Relaxed surfaces of ThP2O7 (P21)

Miller indices refer to the conventional cell with roughly a = 5.5 Å, b = 8.9 Å, c = 7.5 Å, beta = 109.5°. A slab's termination, or an adsorbate's site, needn't be the most stable one. Unless it was free, the lattice is the bulk crystal's, which may come from another functional.

A (001) slab (28 O, 8 P and 4 Th atoms), relaxed in r2SCAN:
40
Lattice="5.4247 0 0 0 9.0279 0 0 0 30.8925" pbc="T T F"
O 2.105 5.212 7.787
O 3.236 3.218 8.981
P 2.221 4.406 8.986
O 0.906 3.797 9.566
Th 4.828 2.326 10.226
O 2.785 5.349 10.217
O 3.438 0.607 10.974
O 1.126 1.458 11.461
O 3.861 3.644 11.736
P 3.21 5.039 11.7
P 2.202 0.455 11.847
O 1.639 8.076 11.895
O 4.241 6.083 12.1
O 1.975 5.103 12.585
O 2.642 0.849 13.34
Th 0.561 6.714 13.443
O 4.571 8.429 14.096
P 3.197 8.923 14.512
O 2.207 7.782 14.678
O 0.002 5.321 15.171
O 3.252 0.807 15.721
O 1.047 3.268 16.214
P 0.056 4.409 16.38
O 4.108 3.915 16.796
Th 2.692 2.201 17.45
O 0.612 5.363 17.553
O 1.278 0.589 18.307
O 4.437 1.569 18.793
O 1.615 3.562 18.998
P 1.052 4.969 19.045
P 0.043 0.525 19.192
O 4.818 8.158 19.156
O 2.128 5.972 19.432
O 5.241 5.121 19.919
O 0.469 0.835 20.675
Th 3.851 6.84 20.666
O 2.348 8.311 21.326
O 0.018 7.732 21.912
P 1.033 8.919 21.906
O 1.149 0.698 23.106
